Relaxed structures: amorphous Si89Al11 oxynitride with 39% N

A learned potential made each cell by melting and quenching, and DFT then relaxed it at 0 K.

A cell of the glass, with its volume free (Al4N24O38Si34), relaxed in r2SCAN+rVV10:
100
Lattice="10.6778 0 0 0 10.6778 0 0 0 10.6778" pbc="T T T"
Si 10.614 1.82 0.166
Si 2.293 5.552 0.193
O 3.707 8.621 0.155
N 9.623 0.458 0.311
Si 2.094 8.37 0.251
Al 2.025 0.633 0.482
N 0.654 5 0.654
O 3.504 0.538 1.26
O 4.251 3.407 1.339
N 7.86 9.78 1.273
O 0.913 1.667 1.429
Si 6.269 9.146 1.373
N 3.323 5.98 1.55
Si 9.203 0.019 1.931
O 5.827 7.577 1.853
N 1.634 8.14 1.889
Si 10.479 5.489 2.068
O 9.907 7.022 2.072
O 6.706 2.69 2.204
O 9.355 4.363 2.233
O 5.617 10.264 2.32
Si 4.796 6.382 2.448
Si 5.213 3.189 2.611
Si 4.246 0.354 2.661
Si 2.422 6.871 2.69
Si 0.135 8.277 2.718
O 9.322 1.583 2.95
Al 8.243 3.146 2.882
N 10.169 9.789 2.887
N 5.459 4.91 3.16
O 1.133 5.788 3.211
N 4.359 1.9 3.49
N 3.768 7.175 3.715
O 3.511 9.951 3.653
O 1.582 1.453 4.059
Si 10.627 1.66 4.232
N 0.482 8.024 4.425
N 7.733 3.918 4.51
Si 4.124 8.711 4.508
Si 6.402 4.961 4.614
Si 3.072 1.909 4.678
O 9.646 5.814 4.707
O 8.337 8.623 4.674
O 5.723 8.875 4.713
Al 9.881 9.422 4.742
Si 0.468 6.41 4.833
N 10.452 3.269 4.889
N 10.097 0.496 5.308
N 2.717 3.438 5.288
Si 9.152 4.361 5.286
N 6.598 6.477 5.445
Si 7.012 8.156 5.398
Si 1.141 3.798 5.837
O 5.298 4.483 5.843
Al 3.278 5.084 5.773
O 3.576 0.864 5.871
N 1.388 5.51 5.891
O 3.486 8.733 5.978
Si 5.604 5.894 6.76
O 9.063 4.636 6.894
N 3.967 6.277 6.923
Si 10.237 0.405 6.964
O 7.167 8.613 6.99
O 9.675 9.551 7.076
O 0.85 3.097 7.311
Si 3.49 7.84 7.331
Si 4.012 0.941 7.435
O 5.6 1.214 7.569
O 9.303 7.187 7.574
N 1.129 0.395 7.672
O 9.384 1.499 7.821
Si 8.572 8.61 7.797
O 2.05 8.353 7.947
O 3.172 2.246 7.964
Si 9.453 5.687 8.068
O 6.479 5.793 8.09
Si 1.607 1.978 8.165
O 4.708 8.137 8.405
N 7.241 3.245 8.606
Si 1.941 9.86 8.592
O 0.202 5.23 8.73
N 3.621 10.434 8.662
Si 6.196 1.909 8.907
Si 8.564 2.237 9.016
Si 7.051 4.813 9.255
O 8.456 9.097 9.323
N 7.464 1.009 9.597
N 8.62 5.412 9.595
Si 4.544 9.232 9.581
O 1.343 1.861 9.805
O 4.947 2.402 9.799
O 3.168 4.503 9.969
N 9.67 3.006 10.119
Si 10.142 4.658 10.094
O 1.93 6.95 10.135
N 1.444 9.768 10.232
Si 8.191 10.347 10.342
O 5.857 4.789 10.388
O 5.933 9.441 10.419
Si 4.553 3.8 10.501

A cell of the glass, with its volume free (Al4N24O38Si34), relaxed in r2SCAN+rVV10:
100
Lattice="10.8022 0 0 0 10.8022 0 0 0 10.8022" pbc="T T T"
N 10.781 2.823 0.096
O 0.406 0.058 0.304
O 2.475 7.19 0.539
O 7.695 7.244 0.474
N 8.863 4.368 0.624
O 3.823 9.74 0.624
Si 6.318 6.48 0.763
Si 8.017 8.814 0.782
O 6.655 9.606 0.833
O 2.453 1.433 0.872
Si 0.823 1.524 0.88
Si 10.619 4.391 0.882
Si 3.916 0.667 1.092
O 6.463 3.126 1.125
Si 1.057 6.55 1.115
O 5.051 7.394 1.105
Si 3.631 8.194 1.152
Si 7.674 3.982 1.733
O 6.727 5.491 2.146
N 0.682 5.088 2.168
N 0.455 7.832 2.208
O 0.241 1.829 2.406
O 8.434 8.749 2.392
N 4.488 0.75 2.598
O 8.824 0.554 2.65
O 3.171 8.293 2.685
O 8.519 3.204 2.887
Si 9.548 1.898 3.07
Al 9.68 7.793 3.205
Si 1.734 8.057 3.343
Al 8.154 10.108 3.603
Si 6.003 5.942 3.746
Si 0.399 5.43 3.821
N 4.415 5.563 3.776
Si 5.02 0.273 3.999
N 9.628 6.132 4.031
O 6.366 7.508 4.043
N 1.729 6.517 4.15
O 4.453 9.402 4.439
N 6.709 0.091 4.506
N 1.643 9.422 4.46
O 7.048 5.021 4.582
O 9.808 2.006 4.66
Si 3.123 5.737 4.699
N 9.459 9.054 4.687
O 0.596 4.125 4.813
N 3.787 0.776 5.241
Si 8.488 5.518 5.159
Si 3.089 10.017 5.206
Al 5.608 8.411 5.365
Si 0.225 9.487 5.413
Si 10.282 3.228 5.614
O 9.088 4.251 5.951
O 0.181 0.062 6.229
Si 6.832 0.592 6.159
Si 9.216 8.106 6.244
N 2.908 5.454 6.312
N 8.101 6.799 6.258
O 5.811 1.843 6.463
N 0.123 8.182 6.496
Si 4.201 1.625 6.657
N 5.166 7.13 6.657
O 3.252 9.371 6.702
N 6.026 9.779 6.785
N 8.261 1.017 7.011
O 10.694 2.434 6.957
O 3.327 2.908 7.027
Si 10.01 0.957 7.171
Si 6.712 6.617 7.321
O 8.598 9.151 7.302
Si 3.715 6.568 7.402
Si 2.857 4.323 7.6
Si 4.449 9.895 7.72
O 4.056 0.642 7.948
O 6.625 5.13 7.923
O 2.457 7.443 8.019
Si 0.865 7.809 7.994
Si 7.15 9.219 8.046
O 10.767 6.476 8.212
O 1.445 4.278 8.369
N 3.985 5.267 8.528
O 6.956 7.685 8.534
N 9.882 0.467 8.818
Si 8.168 0.828 8.808
O 9.673 4.155 8.901
Si 0.201 5.111 9.017
Si 5.495 4.755 9.05
O 0.598 8.972 9.124
O 4.714 9.159 9.097
N 7.09 10.423 9.169
O 5.49 3.198 9.363
N 7.877 2.128 9.89
Si 10.465 10.07 9.906
Si 9.197 3.202 10.149
Al 5.616 10.149 10.333
O 5.967 5.47 10.416
Si 6.191 2.294 10.53
N 0.404 5.628 10.628
O 9.256 9.251 10.649
N 5.115 1.042 10.739

A cell of the glass, with its volume free (Al4N24O38Si34), relaxed in r2SCAN+rVV10:
100
Lattice="10.793 0 0 0 10.793 0 0 0 10.793" pbc="T T T"
N 5.785 8.876 0.035
Si 5.387 7.263 0.132
O 6.973 4.18 0.2
O 10.077 6.443 0.182
N 1.364 5.162 0.359
N 3.685 6.864 0.518
O 4.379 0.268 0.661
Si 8.321 1.304 0.698
O 9.86 0.599 0.756
O 7.01 0.404 0.893
O 1.807 0.408 1.022
Si 5.76 10.2 1.069
O 6.287 6.51 1.284
Si 0.099 5.723 1.395
O 9.031 8.373 1.353
Si 6.333 4.9 1.522
O 9.807 4.552 1.637
O 4.686 4.576 1.743
Si 0.264 0.862 1.784
Si 3.096 7.426 1.99
N 8.386 2.241 2.097
N 3.006 8.969 2.223
N 0.369 2.382 2.548
Si 2.263 10.341 2.538
Si 9.639 3.255 2.57
N 0.252 6.946 2.625
O 5.912 9.917 2.707
Si 9.465 7.689 2.771
N 6.966 4.412 2.986
N 0.606 10.505 2.996
N 2.846 6.203 3.091
Si 3.913 4.81 3.189
O 3.11 0.64 3.3
Al 7.101 2.616 3.372
N 3.125 3.293 3.383
O 0.895 4.685 3.384
O 8.494 6.562 3.386
N 5.564 1.66 3.602
Si 1.448 3.193 3.659
Si 3.949 1.876 3.915
Si 1.264 6.197 3.853
O 9.478 8.856 3.874
Si 6.151 0.088 4.004
Si 7.996 5.178 4.073
N 9.248 3.842 4.159
Si 10.747 9.721 4.335
O 4.812 5.213 4.442
O 7.653 0.717 4.545
O 1.266 8.834 4.797
N 1.094 2.962 5.347
O 5.678 10.09 5.301
O 3.589 1.738 5.485
N 1.064 6.356 5.524
Si 10.137 3.301 5.581
N 7.219 5.531 5.609
O 5.138 7.583 5.638
Si 5.513 5.983 5.702
O 10.264 10.175 5.808
O 7.297 2.94 5.871
Si 7.994 1.464 5.992
N 9.668 1.761 6.067
Si 0.985 7.955 6.127
Si 2.275 2.087 6.346
Si 5.229 9.019 6.442
N 9.517 4.427 6.713
Si 7.753 4.344 6.772
Si 10.629 0.578 6.856
Al 10.625 5.815 6.877
O 10.261 7.657 6.943
O 3.812 9.705 6.935
N 1.565 0.643 7.001
O 4.894 5.365 7.025
O 7.532 0.806 7.379
O 2.967 2.927 7.539
N 1.542 8.634 7.617
O 6.198 8.871 7.686
Si 2.467 10.073 7.74
O 9.971 0.422 8.318
N 7.094 4.262 8.349
Si 0.3 7.809 8.489
Al 5.377 5.1 8.645
N 0.497 6.125 8.578
Si 8.4 0.67 8.775
Si 2.666 3.273 9.07
O 1.066 3.559 9.112
Al 6.888 8.782 9.268
O 2.749 10.359 9.343
N 3.696 4.56 9.548
O 5.588 6.602 9.487
O 7.939 10.147 9.502
Si 7.971 3.717 9.725
Si 0.236 4.864 9.671
O 8.081 7.543 9.672
O 9.5 4.309 9.766
O 10.494 8.603 9.751
N 8.199 1.99 9.892
O 2.964 2.048 10.094
Si 3.046 0.542 10.599
Si 9.305 7.828 10.624
Si 2.982 5.443 10.745

A cell of the glass, with its volume free (Al4N24O38Si34), relaxed in r2SCAN+rVV10:
100
Lattice="10.6292 0 0 0 10.6292 0 0 0 10.6292" pbc="T T T"
Si 0.767 6.79 0.134
O 7.09 8.744 0.172
O 1.84 5.616 0.3
O 8.5 0.249 0.435
Si 10.1 0.535 0.454
Si 1.041 3.114 0.476
O 9.964 6.263 0.682
O 5.803 0.176 0.782
N 1.421 8.259 0.785
Si 3.149 4.882 0.932
Si 7.237 10.098 1.024
O 5.697 6.783 1.09
N 5.411 2.965 1.305
N 2.684 3.235 1.305
Si 7.128 3.23 1.357
Si 4.34 10.395 1.354
O 8.135 4.559 1.709
N 0.197 3.905 1.801
Si 9.666 5.126 1.778
N 0.353 0.113 1.975
O 4.28 8.844 1.962
Si 0.732 9.065 2.112
Si 4.009 2.523 2.199
Si 4.712 7.236 2.299
O 3.893 0.9 2.417
O 7.705 2.101 2.36
N 3.575 5.875 2.39
O 9.953 8.383 2.626
O 7.423 10.097 2.651
O 10.286 5.907 3.093
O 1.888 8.855 3.29
Si 7.796 0.872 3.419
Si 0.511 3.758 3.511
Si 0.251 0.824 3.638
O 1.032 2.222 3.661
N 4.131 3.33 3.669
O 5.587 7.294 3.653
Si 3.304 4.858 3.796
Si 9.757 7.267 3.816
O 9.305 0.876 3.951
O 1.735 4.674 4.099
N 8.263 6.596 4.332
N 6.721 4.641 4.371
N 9.708 3.803 4.488
Si 6.513 6.367 4.607
O 6.802 1.135 4.66
Si 5.265 3.85 4.84
Si 8.399 4.908 4.809
Si 1.426 9.008 4.821
N 0.924 0.016 5.031
O 4.285 5.235 5.084
N 0.207 7.833 5.071
O 8.563 9.059 5.744
O 5.766 9.476 6.05
Si 6.851 1.774 6.163
N 5.487 2.803 6.182
Si 9.527 3.302 6.163
O 2.425 9.201 6.179
N 6.369 6.741 6.252
Al 7.095 8.382 6.291
O 8.403 2.161 6.402
O 8.603 4.649 6.437
Si 9.865 8.37 6.38
Si 1.328 10.585 6.742
O 0.168 2.905 7.012
O 2.952 3.466 7.071
O 9.391 7.024 7.165
O 3.839 7.022 7.313
N 0.1 9.483 7.377
O 6.647 0.886 7.504
Si 4.464 3.276 7.522
Si 5.28 6.302 7.472
Si 5.882 10.124 7.513
Al 3.419 8.64 7.553
O 5.173 4.716 7.824
N 2.112 0.919 7.928
Al 1.624 2.782 7.956
O 7.091 9.034 8.116
N 4.418 10.032 8.245
Si 9.556 6.343 8.646
Si 0.472 8.916 8.927
O 2.161 8.888 8.899
Si 3.564 0.691 8.981
N 4.49 2.272 9.028
O 9.544 4.756 8.981
N 5.869 6.902 9.002
N 0.315 7.221 9.18
Si 7.1 7.965 9.398
O 8.389 7.074 9.461
O 1.539 3.401 9.586
Al 8.941 3.296 9.733
O 0.005 10.034 9.999
N 7.163 3.249 10.229
Si 5.353 3.305 10.226
Si 4.951 6.447 10.306
O 3.702 7.523 10.325
N 4.409 4.85 10.371
Si 2.763 8.818 10.477
N 10.224 2.154 10.598
N 3.284 10.446 10.616

A cell of the glass, with its volume free (Al4N24O38Si34), relaxed in r2SCAN+rVV10:
100
Lattice="10.6286 0 0 0 10.6286 0 0 0 10.6286" pbc="T T T"
Al 0.724 2.032 0.036
O 8.577 0.418 0.193
O 7.094 4.71 0.239
Si 5.125 9.329 0.321
Si 3.382 3.716 0.385
O 2.394 6.76 0.38
Si 7.408 1.548 0.526
Si 2.244 10.014 0.784
O 4.284 2.445 0.927
O 1.344 0.708 0.96
Si 0.693 4.617 0.96
O 6.451 8.718 1.097
N 3.917 10.216 1.253
N 10.527 3.206 1.495
Si 9.252 6.468 1.484
N 6.332 0.604 1.646
N 2.304 4.392 1.607
Si 4.65 1.068 1.746
N 7.941 2.729 1.689
Si 7.279 4.307 1.756
N 0.244 6.179 1.793
Si 1.732 7.168 1.789
N 1.682 8.847 1.983
Si 7.049 9.75 2.266
N 7.976 5.874 2.406
O 8.692 9.93 2.427
Si 9.324 2.736 2.607
O 5.948 4.117 2.611
O 2.624 6.566 3.055
Si 2.465 4.917 3.23
O 4.186 1.32 3.284
Al 6.77 6.939 3.337
O 9.884 1.395 3.496
N 6.779 8.724 3.646
Al 1.723 9.415 3.737
Si 9.414 10.413 3.806
N 3.674 3.959 3.919
O 1.729 2.172 3.972
O 8.635 3.458 4.011
Si 5.275 4.433 4.026
Si 3.296 2.293 4.21
N 5.417 6.11 4.188
O 1.247 4.864 4.331
N 0.036 9.531 4.46
Al 0.313 2.156 4.888
O 3.959 8.44 4.895
O 8.249 10.528 4.944
Si 7.323 9.222 5.199
O 2.242 10.298 5.164
O 5.882 3.573 5.283
Si 4.414 6.888 5.284
O 3.735 2.017 5.744
Si 8.56 3.735 5.666
O 10.281 3.676 5.704
Si 0.657 4.999 5.828
O 8.11 5.291 5.847
O 3.132 6.065 5.858
O 10.419 6.366 5.939
O 8.134 7.935 5.853
Si 0.774 10.243 5.924
O 6.088 9.806 6.083
N 0.061 1.109 6.299
Si 4.74 8.961 6.291
Si 4.872 2.916 6.448
Si 8.875 6.612 6.466
O 5.249 7.413 6.611
N 8.352 2.747 7.053
O 4.146 4.115 7.267
N 1.469 4.573 7.296
Si 3.038 5.267 7.292
O 0.82 9.327 7.257
O 5.769 1.997 7.363
O 3.756 9.476 7.434
Si 9.684 1.683 7.599
O 8.817 0.388 8.095
Si 6.97 2.704 8.233
N 8.945 6.651 8.16
O 6.515 4.306 8.332
O 3.202 6.337 8.471
Si 0.994 3.756 8.836
Si 0.891 9.053 8.847
N 10.614 2.353 8.877
O 0.779 7.443 8.973
Si 3.833 9.4 9.035
O 7.719 8.965 9.226
Si 7.867 7.356 9.328
Si 10.212 6.44 9.355
O 6.451 6.621 9.38
Si 8.778 10.191 9.465
O 5.083 10.319 9.598
N 6.943 2.123 9.736
Si 6.064 5.051 9.688
O 10.267 9.608 9.687
N 2.254 9.667 9.669
N 0.283 4.985 9.889
N 2.161 3.156 9.951
Si 3.658 6.552 10.022
N 4.401 8.072 10.025
N 4.45 5.029 10.379
N 9.042 7.012 10.577
